Relaxed surfaces of MgPd2As (Pnma)

Miller indices refer to the conventional cell with roughly a = 6.7 Å, b = 7.2 Å, c = 5.7 Å. A slab's termination, or an adsorbate's site, needn't be the most stable one. Unless it was free, the lattice is the bulk crystal's, which may come from another functional.

A (100) slab (8 As, 8 Mg and 16 Pd atoms), relaxed in r2SCAN with the first 14 atoms held:
32
Lattice="5.6256 0 0 0 7.1168 0 0 0 27.8465" pbc="T T F"
As 2.072 1.779 11.433
Pd 3.213 3.904 11.936
Pd 3.213 6.771 11.936
Pd 0.4 0.346 12.584
Pd 0.4 3.213 12.584
As 4.885 5.338 13.087
Mg 3.686 1.779 13.813
Mg 1.94 5.338 14.033
As 0.741 1.779 14.76
Pd 5.226 3.904 15.262
Pd 5.226 6.771 15.262
Pd 2.413 0.346 15.911
Pd 2.413 3.213 15.911
As 3.554 5.338 16.413
Mg 3.305 1.779 7.744
As 0.498 1.779 7.822
Pd 4.808 3.757 8.735
Pd 4.808 6.918 8.735
Pd 1.882 0.31 9.44
Pd 1.882 3.249 9.44
As 3.166 5.338 9.618
Mg 4.867 1.779 10.526
Mg 0.506 5.338 10.621
Mg 5.12 1.779 17.225
Mg 0.759 5.338 17.321
As 2.46 1.779 18.229
Pd 3.744 3.868 18.407
Pd 3.744 6.807 18.407
Pd 0.818 0.198 19.111
Pd 0.818 3.36 19.111
As 5.128 5.338 20.024
Mg 2.32 5.338 20.103

A (100) slab (8 As, 8 Mg and 16 Pd atoms), relaxed in r2SCAN:
32
Lattice="5.6256 0 0 0 7.1168 0 0 0 27.406" pbc="T T F"
Mg 1.822 5.338 7.566
As 2.538 1.779 7.678
Pd 3.708 3.827 8.501
Pd 3.708 6.848 8.501
Pd 1.012 0.349 9.097
Pd 1.012 3.21 9.097
As 5.403 5.338 9.347
Mg 3.643 1.779 10.3
Mg 2.413 5.338 10.47
As 0.783 1.779 11.172
Pd 5.234 3.899 11.54
Pd 5.234 6.776 11.54
Pd 2.462 0.324 12.361
Pd 2.462 3.234 12.361
As 3.713 5.338 12.903
Mg 4.705 1.779 13.581
Mg 0.921 5.338 13.825
As 1.912 1.779 14.503
Pd 3.164 3.882 15.044
Pd 3.164 6.793 15.044
Pd 0.391 0.341 15.866
Pd 0.391 3.218 15.866
As 4.842 5.338 16.234
Mg 3.212 1.779 16.936
Mg 1.982 5.338 17.106
As 0.222 1.779 18.059
Pd 4.614 3.907 18.309
Pd 4.614 6.768 18.309
Pd 1.917 0.269 18.905
Pd 1.917 3.29 18.905
As 3.088 5.338 19.728
Mg 3.803 1.779 19.84

A (201) slab (16 As, 16 Mg and 32 Pd atoms), relaxed in r2SCAN:
64
Lattice="7.1168 0 0 0 13.0711 0 0 0 25.623" pbc="T T F"
As 1.779 0.533 7.231
Pd 3.855 12.482 7.635
Pd 6.821 12.482 7.635
Pd 0.328 2.298 8.07
Pd 3.23 2.298 8.07
As 5.338 3.659 8.065
Mg 1.779 10.631 8.088
Mg 1.779 4.649 8.394
As 1.779 7.496 8.596
As 5.338 10.877 8.773
Mg 5.338 6.274 8.956
Pd 3.849 8.871 9.024
Pd 6.826 8.871 9.024
Mg 5.338 0.96 9.377
Pd 3.915 4.117 10.127
Pd 6.76 4.117 10.127
Pd 0.272 11.502 10.157
Pd 3.286 11.502 10.157
Mg 1.779 2.046 10.331
Pd 0.358 6.864 10.891
Pd 3.201 6.864 10.891
Mg 1.779 9.305 10.901
As 5.338 8.137 10.973
As 1.779 4.851 11.174
As 1.779 12.617 11.691
As 5.338 2.801 11.79
Mg 5.338 11.242 11.809
Pd 3.907 0.783 11.86
Pd 6.769 0.783 11.86
Mg 5.338 5.587 12.294
Pd 3.897 9.099 12.762
Pd 6.778 9.099 12.762
Pd 0.338 3.497 12.86
Pd 3.22 3.497 12.86
Mg 1.779 7.01 13.328
Mg 1.779 1.354 13.813
As 1.779 9.796 13.833
Pd 0.348 11.813 13.763
Pd 3.21 11.813 13.763
As 5.338 13.05 13.932
As 5.338 7.745 14.449
As 1.779 4.46 14.65
Mg 5.338 3.292 14.722
Pd 3.916 5.732 14.732
Pd 6.759 5.732 14.732
Mg 5.338 10.551 15.292
Pd 3.83 1.095 15.466
Pd 6.845 1.095 15.466
Pd 0.357 8.48 15.496
Pd 3.202 8.48 15.496
Mg 1.779 11.636 16.246
Pd 0.29 3.726 16.599
Pd 3.268 3.726 16.599
Mg 1.779 6.323 16.667
As 1.779 1.719 16.85
As 5.338 5.1 17.027
Mg 5.338 7.948 17.229
Mg 5.338 1.965 17.535
As 1.779 8.938 17.558
Pd 3.886 10.299 17.553
Pd 6.789 10.299 17.553
Pd 0.296 0.114 17.988
Pd 3.262 0.114 17.988
As 5.338 12.063 18.392

A (110) slab (12 As, 12 Mg and 24 Pd atoms), relaxed in r2SCAN:
48
Lattice="5.6256 0 0 0 9.7423 0 0 0 27.6925" pbc="T T F"
As 4.831 0.397 7.139
Pd 3.193 8.429 7.582
Mg 1.814 1.014 7.839
Pd 5.211 2.812 7.801
Pd 2.082 3.955 7.994
Mg 4.903 5.572 7.991
As 2.012 6.376 8.165
Pd 0.355 8.263 8.301
As 3.455 2.658 9.474
Pd 5.142 0.815 9.787
Mg 3.64 7.985 10.141
Pd 3.245 5.282 10.21
Mg 0.786 3.287 10.29
Pd 0.54 6.182 10.296
Pd 2.397 0.749 10.693
As 0.716 8.681 10.807
As 4.901 4.957 12.024
Pd 3.267 3.075 12.075
Mg 4.756 0.56 12.588
Pd 2.4 8.395 12.627
Pd 5.208 7.48 12.651
Mg 1.973 5.519 12.769
Pd 0.421 3.048 13.096
As 2.089 1.215 13.214
As 3.537 7.217 14.478
Pd 5.205 5.383 14.596
Mg 3.653 2.912 14.923
Pd 0.418 0.951 15.041
Pd 3.225 0.037 15.065
Mg 0.87 7.872 15.105
Pd 2.358 5.357 15.618
As 0.724 3.474 15.668
As 4.91 9.493 16.885
Pd 3.229 7.683 16.999
Pd 5.086 2.249 17.396
Mg 4.839 5.145 17.403
Pd 2.38 3.15 17.483
Mg 1.985 0.446 17.551
Pd 0.483 7.617 17.905
As 2.171 5.774 18.219
Pd 5.27 0.168 19.392
As 3.614 2.056 19.527
Mg 0.723 2.859 19.701
Pd 3.544 4.477 19.699
Pd 0.415 5.62 19.892
Mg 3.812 7.417 19.854
Pd 2.433 0.002 20.111
As 0.795 8.034 20.554
